Relaxed structures from a DFT study of interstitial H near the interface of Si3N4 on the polar faces of Al0.25Ga0.75N

They can include metastable forms and reference structures, such as a clean host or a free molecule. Learned potentials proposed many of the starting structures, and made any amorphous part.

A periodic cell (Al40Ga110H43N292Si100, net moment 1 μB), relaxed in HSE06:
585
Lattice="11.0371 11.4701 0 -11.9201 11.4701 0 -0.3003 -0.2072 23.7841" pbc="T T T"
H -4.195 10.334 0.012
H 7.205 10.345 0.072
N 0.035 6.628 0.538
N -1.714 12.671 0.461
N 9.75 12.674 0.498
N -0.413 18.103 0.526
N -2.317 4.416 0.691
N -2.757 15.878 0.666
N 5.62 16.494 0.743
N 0.735 3.517 0.849
N -0.913 9.684 0.825
N -7.174 11.066 0.777
N 4.301 11.127 0.83
N -4.939 13.456 0.809
N 6.556 13.454 0.806
N -8.103 14.178 0.841
N 3.406 14.188 0.826
N 0.304 15.002 0.849
N -5.834 16.508 0.751
N 1.674 20.369 0.848
N -1.365 21.155 0.834
N -3.182 7.377 0.913
N -6.24 8.042 0.913
N 5.235 8.052 0.931
N 2.126 8.909 0.859
N -3.622 18.847 0.925
N 3.093 5.804 0.968
N -4.009 10.427 0.999
N 7.459 10.43 1.045
N -10.289 11.882 0.97
N 1.197 11.894 0.969
N 2.65 17.279 0.954
Ga -3.186 13.971 1.233
Ga -1.341 7.859 1.327
Al -2.227 10.973 1.31
Al 9.243 10.97 1.329
Ga 8.308 13.971 1.259
Ga -1.791 19.332 1.334
Al 0.401 1.674 1.369
Ga -0.531 4.878 1.4
Ga -3.663 5.58 1.432
Al 4.759 6.274 1.448
Ga 1.787 7.057 1.369
Al 0.84 10.194 1.429
Ga -5.385 11.75 1.421
Ga -8.561 12.357 1.442
Al -0.04 13.153 1.359
Ga -6.243 14.672 1.387
Ga 5.253 14.662 1.407
Ga -0.984 16.348 1.392
Ga -4.094 17.049 1.432
Ga 1.334 18.52 1.371
Al 0.388 21.657 1.429
Ga 2.568 4.092 1.457
Ga -4.496 8.64 1.538
Ga -7.586 9.326 1.501
Ga 3.9 9.345 1.51
Ga 6.098 11.762 1.47
Ga 2.911 12.381 1.474
Ga 2.136 15.568 1.456
Al 4.309 17.743 1.453
Ga 6.982 8.632 1.558
N -2.253 10.942 3.228
N 9.225 10.938 3.247
N -3.13 13.988 3.246
N 0.353 1.754 3.282
N -2.69 2.518 3.263
N -0.52 4.849 3.311
N -1.381 7.844 3.287
N 0.859 10.082 3.335
N -0.088 13.231 3.275
N -0.962 16.321 3.306
N -1.821 19.313 3.296
N 0.414 21.544 3.335
N 2.569 4.054 3.403
N -3.664 5.551 3.357
N 4.824 6.332 3.372
N 1.73 7.118 3.37
N -4.535 8.619 3.446
N -7.586 9.321 3.423
N 3.897 9.331 3.434
N -5.396 11.677 3.369
N 6.085 11.687 3.405
N -8.429 12.423 3.386
N 3.046 12.437 3.407
N -6.264 14.797 3.35
N 5.218 14.796 3.36
N 2.132 15.527 3.402
N -4.097 17.018 3.36
N 4.379 17.802 3.371
N 1.286 18.582 3.368
N 6.947 8.615 3.466
Ga -2.282 4.292 3.947
Al 3.039 5.83 3.91
Ga -0.936 9.651 3.925
Ga -10.236 11.915 3.918
Ga 1.237 11.922 3.925
Ga -1.827 12.716 3.939
Ga 9.653 12.712 3.949
Ga -4.926 13.488 3.918
Ga 6.557 13.493 3.947
Ga -2.723 15.758 3.948
Al 2.594 17.303 3.92
Ga -1.378 21.116 3.937
Ga 0.799 3.521 3.963
Ga -0.036 6.612 3.986
Ga -3.153 7.346 3.967
Al -6.266 8.082 4.011
Al 5.214 8.08 4.018
Al 2.137 8.857 3.998
Ga -4.027 10.44 3.964
Ga 7.454 10.435 3.981
Ga -7.135 11.144 4.034
Ga 4.341 11.15 4.05
Ga -8.019 14.227 3.983
Ga 3.459 14.235 4
Ga 0.356 14.996 3.962
Al -5.833 16.528 3.969
Al 5.642 16.531 3.975
Ga -0.481 18.08 3.993
Ga -3.591 18.81 3.978
Al 1.692 20.323 3.998
N 2.999 5.84 5.839
N 2.554 17.316 5.847
N -1.385 1.226 5.901
N 0.772 3.542 5.915
N -2.232 4.301 5.895
N -0.034 6.559 5.935
N -3.146 7.362 5.903
N -6.287 8.132 5.89
N 5.194 8.129 5.897
N -9.317 8.852 5.898
N 2.164 8.853 5.898
N -0.944 9.654 5.875
N -4.054 10.458 5.915
N 7.423 10.456 5.93
N -10.227 11.929 5.891
N 1.251 11.934 5.895
N -1.823 12.699 5.892
N -4.93 13.43 5.894
N 6.545 13.433 5.912
N -8.024 14.219 5.925
N 3.453 14.226 5.938
N 0.331 15.017 5.919
N -2.668 15.77 5.899
N -5.809 16.512 5.854
N 5.662 16.516 5.858
N -0.475 18.029 5.943
N -3.583 18.828 5.915
N -1.388 21.12 5.888
N -7.109 11.13 5.983
N 4.368 11.133 5.996
Ga -2.717 2.501 6.516
Ga 2.568 4.049 6.511
Al -0.499 4.799 6.511
Ga -3.606 5.561 6.49
Ga -6.708 6.325 6.51
Ga 4.775 6.315 6.504
Al 1.723 7.091 6.477
Ga -1.368 7.876 6.52
Ga -4.503 8.649 6.496
Ga 6.981 8.642 6.505
Al -7.587 9.368 6.519
Al 3.896 9.365 6.521
Ga -10.65 10.145 6.548
Ga 0.83 10.147 6.541
Ga -2.267 10.918 6.539
Al -5.371 11.686 6.525
Al 6.108 11.684 6.537
Ga -3.158 13.97 6.511
Ga -6.25 14.729 6.527
Ga 5.226 14.733 6.537
Ga 2.124 15.525 6.522
Al -0.94 16.273 6.524
Ga -4.046 17.027 6.498
Al 1.276 18.566 6.49
Ga -1.809 19.342 6.54
Ga 0.384 1.736 6.553
Ga 9.21 10.915 6.551
Ga -8.467 12.434 6.558
Ga 3.01 12.437 6.567
Ga -0.058 13.21 6.557
N -0.492 4.782 8.404
N -3.652 5.557 8.423
N 1.727 7.087 8.365
N -4.531 8.632 8.439
N 6.957 8.625 8.447
N -7.56 9.335 8.408
N 3.93 9.329 8.409
N -5.38 11.689 8.43
N 6.1 11.686 8.441
N -0.929 16.261 8.422
N -4.088 17.022 8.434
N 1.28 18.57 8.379
N 0.414 1.697 8.521
N -2.723 2.501 8.456
N 2.61 4 8.47
N -6.653 6.322 8.468
N 4.833 6.307 8.461
N -1.375 7.913 8.458
N -10.637 10.188 8.519
N 0.849 10.19 8.511
N -2.262 10.915 8.491
N 9.21 10.911 8.503
N -8.497 12.469 8.518
N 2.985 12.471 8.528
N -0.019 13.169 8.528
N -3.156 13.973 8.455
N -6.284 14.753 8.487
N 5.19 14.756 8.493
N 2.168 15.48 8.481
N -1.815 19.378 8.482
Ga -2.283 4.311 9.02
Al -5.372 5.038 9.039
Ga -0.046 6.596 8.993
Ga -3.166 7.363 9.003
Al -6.255 8.1 9.014
Al 5.235 8.082 9.008
Ga -2.72 15.781 9.037
Al -5.807 16.501 9.05
Ga -0.481 18.073 9.034
Ga -3.604 18.824 9.028
Ga -1.392 1.233 9.106
Ga 0.84 3.511 9.118
Ga 3.029 5.806 9.067
Ga -9.326 8.86 9.108
Ga 2.157 8.851 9.084
Ga -4.049 10.414 9.078
Ga 7.426 10.405 9.095
Ga -7.165 11.138 9.06
Ga 4.317 11.135 9.062
Ga -1.827 12.704 9.107
Ga -4.933 13.47 9.088
Ga 6.539 13.468 9.094
Al -8.02 14.224 9.092
Al 3.455 14.23 9.098
Ga 0.4 14.985 9.128
Ga 2.576 17.291 9.078
Ga -0.913 9.691 9.182
Al -10.203 11.922 9.158
Al 1.281 11.918 9.166
Ga -1.361 21.16 9.198
N -2.292 4.314 10.942
N -5.352 5.011 10.929
N -0.036 6.627 10.908
N -3.138 7.386 10.91
N -6.264 8.107 10.899
N 5.235 8.074 10.883
N -5.78 16.467 10.946
N -3.573 18.841 10.938
N -1.416 1.291 11.049
N 2.975 5.827 11.009
N 2.19 8.787 11.042
N -4.041 10.42 11.042
N 4.277 11.049 11.005
N -7.206 11.056 11.001
N -8.012 14.23 10.989
N 3.461 14.239 10.998
N -2.719 15.783 10.963
N 2.521 17.324 11.021
N -0.459 18.111 10.959
N 0.811 3.488 11.115
N -9.302 8.813 11.078
N 7.427 10.407 11.064
N -10.236 11.919 11.074
N 1.259 11.908 11.093
N -1.838 12.758 11.051
N -4.869 13.453 11.06
N 6.593 13.452 11.067
N 0.379 14.963 11.124
N -0.904 9.746 11.202
N -1.366 21.221 11.221
Ga -0.517 4.859 11.512
Ga -6.695 6.298 11.515
Ga 4.791 6.278 11.541
Ga -4.49 8.606 11.549
Ga -0.947 16.334 11.535
Al 0.351 1.697 11.634
Al -2.693 2.58 11.569
Ga -3.621 5.628 11.57
Al 1.656 7.045 11.6
Ga -1.378 7.893 11.585
Ga 6.987 8.584 11.579
Al -7.553 9.279 11.59
Al 3.947 9.251 11.55
Ga -5.45 11.645 11.594
Ga 6.026 11.638 11.614
Al -0.075 13.169 11.646
Al -3.117 14.043 11.58
Ga -6.246 14.694 11.61
Ga 5.228 14.713 11.61
Ga -4.054 17.085 11.613
Ga -1.825 19.367 11.623
Ga -2.331 11.017 11.744
Ga -8.45 12.437 11.702
Ga 3.043 12.436 11.702
Al 1.228 18.549 11.679
Ga 2.598 4.048 11.755
Ga 9.129 11.025 11.758
Ga 2.16 15.538 11.753
Ga -10.538 10.126 11.87
Ga 0.972 10.09 11.864
H 0.233 1.448 13.21
H -0.165 12.966 13.228
H -8.274 12.579 13.277
H 3.294 12.619 13.286
N -2.518 2.954 13.37
N -0.697 5.197 13.437
N 5.014 6.108 13.435
N -6.464 6.164 13.402
N -4.492 8.308 13.44
N 4.113 8.689 13.449
N -5.806 11.529 13.433
N -2.922 14.395 13.384
N -3.414 5.78 13.487
N 1.37 7.09 13.451
N -1.49 7.809 13.475
N 6.991 8.27 13.466
N -7.425 8.726 13.547
N 5.656 11.533 13.459
N -1.102 16.663 13.471
N -3.823 17.22 13.54
N -1.936 19.276 13.518
N 2.933 4.23 13.633
N 2.492 15.81 13.624
N 0.946 18.644 13.554
N -6.34 14.61 13.739
N 5.133 14.67 13.719
N 1.67 9.734 13.794
N -9.912 9.855 13.822
N -2.868 11.45 13.806
N 8.57 11.494 13.83
H -0.038 4.522 13.858
Si -2.333 4.577 13.914
H 4.246 9.625 13.858
H -7.229 9.663 13.932
H -5.378 14.897 13.947
H 6.102 14.941 13.917
H -0.432 15.998 13.88
Si -3.085 7.424 13.997
Si -5.989 7.661 14.022
Si -2.737 16.013 13.95
Si -3.529 18.881 14.05
Si -0.219 6.831 14.089
Si 5.493 7.621 14.067
Si -0.657 18.313 14.129
Si 2.471 8.199 14.163
Si -7.387 16.109 14.158
Si 4.089 16.203 14.15
H 0.388 2.595 14.273
H -2.14 10.93 14.337
H 0.073 14.087 14.292
Si 1.935 19.842 14.311
H 9.315 11.006 14.381
Si -4.499 11.202 14.481
Si 6.953 11.245 14.533
Si -6.249 12.857 14.483
Si 5.18 12.89 14.454
Si -3.015 13.175 14.57
Si 8.419 13.218 14.561
N 0.509 3.348 14.956
N 0.169 14.818 15.008
Si 2.125 3.86 15.098
Si 1.032 10.436 15.148
Si -10.573 10.631 15.126
Si 1.754 15.42 15.104
N -4.599 12.869 15.152
N 6.832 12.928 15.157
N 1.183 12.134 15.389
N -10.365 12.297 15.423
N -0.694 10.533 15.521
N -1.24 22.156 15.536
N -2.292 4.322 15.58
N 3.085 7.551 15.648
N 2.989 14.272 15.64
N -2.667 15.708 15.609
N -5.789 7.692 15.735
N -3.015 7.879 15.704
N -1.394 1.839 15.794
N -0.396 6.803 15.845
N 5.705 7.773 15.779
N -4.886 10.207 15.785
N -7.234 12.01 15.777
N 4.251 12.059 15.826
N -1.729 13.228 15.756
N -8.596 14.295 15.804
N -3.467 19.368 15.757
N 4.606 4.949 15.86
N 6.616 10.301 15.899
N 4.213 16.447 15.864
N -0.844 18.253 15.879
Si -0.877 3.464 16.008
N -8.673 8.056 16.001
Si -1.238 14.861 16.03
Si -0.461 12.158 16.1
Si 2.602 12.725 16.114
Si -0.086 0.832 16.161
H -2.447 5.114 16.187
N 1.826 5.183 16.191
Si -8.867 12.707 16.187
H -2.839 16.477 16.243
Si -4.44 8.618 16.282
N 1.493 16.724 16.275
Si 3.284 5.987 16.383
Si 7.035 8.667 16.358
Si -1.664 7.609 16.733
Si -7.103 7.975 16.728
N 1.366 9.651 16.705
H 6.184 13.788 16.668
Si 4.165 14.955 16.706
Si 4.338 8.026 16.758
N -10.216 10.017 16.755
Si -6.206 10.905 16.764
Si 5.23 10.945 16.812
Si -2.126 19.05 16.772
H -5.609 13.681 16.941
Si -7.506 15.035 16.916
Si 0.447 5.752 17.01
Si 2.992 16.936 17.039
Si 0.029 17.216 17.015
Si -0.247 10.071 17.135
Si -0.828 21.679 17.157
N 4.161 9.631 17.277
Si -8.975 9.18 17.445
N -7.247 9.616 17.351
N 5.51 14.171 17.35
N -0.443 4.217 17.454
N -0.825 15.664 17.465
N -6.331 13.958 17.607
H -4.652 6.117 17.661
N 1.992 13.032 17.684
H -5.102 17.51 17.69
N 3.935 6.69 17.842
N -1.189 8.91 17.815
N -0.458 11.692 17.845
N -9.315 12.846 17.828
N -1.65 20.396 17.794
N -0.152 0.323 17.879
N -2.051 6.457 17.922
N 3.613 18.226 17.949
N -4.397 8.81 17.998
Si 2.552 9.738 17.957
N -5.097 11.637 18.016
H 1.278 12.389 18.015
N 3.193 15.525 18.03
N -2.516 17.88 17.96
N 6.965 8.855 18.069
N 3.438 4.113 18.214
N 6.111 11.685 18.244
H -9.925 12.132 18.198
N 0.616 6.761 18.436
H 2.445 11.088 18.412
H -3.053 13.558 18.354
H 8.368 13.619 18.377
N 0.149 18.219 18.444
Si -3.525 6.055 18.607
Si -4.106 10.412 18.72
Si 2.375 14.246 18.748
Si -4.002 17.46 18.67
Si 5.549 13.253 18.796
Si -1.443 3.912 18.893
Si 7.238 10.412 18.866
N -2.197 13.652 18.894
Si -9.251 14.205 18.86
Si -1.849 15.354 18.888
N -1.851 2.227 18.974
Si -6.06 12.772 18.988
N -3.122 4.5 19.175
Si 3.972 5.518 19.176
Si -0.889 6.535 19.223
N -9.378 8.857 19.181
Si -1.481 12.139 19.238
N -3.553 15.876 19.193
Si -1.144 0.7 19.285
N -2.482 10.703 19.328
N 8.914 10.715 19.335
Si -1.351 17.964 19.254
N 2.094 8.848 19.406
Si -1.358 9.318 19.51
Si -1.878 20.775 19.483
Si 6.382 8.113 19.649
Si -4.964 8.167 19.559
N 3.793 13.535 19.63
Si 3.834 17.806 19.666
N 1.258 2.981 19.846
Si 1.651 7.21 19.815
N -6.973 11.391 19.79
Si 1.147 18.755 19.774
N -0.581 4.98 19.923
N 1.179 14.542 19.946
N -6.503 16.192 19.944
N -0.927 16.401 19.923
N 4.211 10.784 20.005
N -8.114 13.721 20.03
N 4.977 16.42 20.038
N 2.457 5.699 20.097
N -3.98 6.88 20.083
N -6.57 7.961 20.114
N 2.139 17.374 20.121
N -4.453 18.324 20.098
N -1.573 7.787 20.178
N 4.832 7.881 20.221
N -4.826 9.793 20.16
N 6.094 14.1 20.186
N -2.05 19.238 20.172
Si -4.344 4.244 20.314
N 6.659 9.73 20.287
N -5.469 13.841 20.268
Si -4.826 15.463 20.256
Si -9.799 10.053 20.426
N -9.822 11.769 20.38
N -0.514 21.355 20.425
Si 1.06 4.61 20.463
N -0.055 9.925 20.539
N 1.755 11.818 20.453
Si 0.769 16.159 20.493
Si -6.7 9.764 20.639
Si 1.703 10.064 20.611
Si 3.428 12.112 20.618
Si 4.531 14.83 20.572
Si -8.183 12.148 20.672
Si -6.972 14.705 20.682
Si 1.091 1.576 20.928
Si 4.682 9.406 20.92
Si 0.752 13.086 20.948
N -0.535 0.929 21.015
H -0.432 10.745 21.021
N -0.886 12.475 20.961
H -0.864 22.162 20.954
Si -2.779 7.387 21.321
Si -3.259 18.824 21.318
H -0.336 19.673 21.322
N 0.704 7.313 21.407
H 0.182 8.187 21.355
N 0.234 18.829 21.382
N -8.348 9.892 21.512
N 3.024 9.792 21.826
Si -4.214 10.109 21.765
Si 7.243 10.031 21.854
N -3.519 11.756 21.988
N -4.581 15.764 22.005
N -4.157 4.414 22.056
N 7.904 11.703 22.101
H -4.337 12.368 22.069
N 0.726 4.794 22.184
N -1.945 6.035 22.22
N 8.202 8.686 22.246
N -3.287 8.752 22.171
N -5.95 10.158 22.244
N 4.029 15.082 22.187
N 0.358 16.304 22.194
N -2.376 17.473 22.19
H 5.439 6.109 22.316
N -7.881 12.385 22.346
N 3.73 12.431 22.279
N -7.386 15.06 22.303
Si -1.703 1.238 22.402
N 1.639 2.272 22.416
N -1.414 3.022 22.401
H -6.14 6.14 22.388
N 5.51 10.026 22.42
Si -2.092 12.74 22.366
N -1.801 14.511 22.386
Si -0.174 6.222 22.496
H 7.119 12.23 22.498
N 1.234 13.754 22.457
Si -0.62 17.701 22.488
Si -2.534 4.418 22.709
Si -2.975 15.865 22.672
Si -7.433 10.814 22.813
Si -6.161 16.217 22.775
Si 5.27 16.238 22.776
Si 0.337 3.327 22.91
Si 4.061 10.835 22.88
Si -8.52 13.861 22.907
Si 2.987 13.852 22.901
Si -0.066 14.829 22.913
H 1.919 8.712 23.623
H -1.249 9.459 23.587
H 1.442 20.156 23.613
H -1.722 20.925 23.596
H -3.533 7.334 23.688
H -6.515 7.891 23.679
H 4.974 7.916 23.697
H -3.971 18.844 23.701
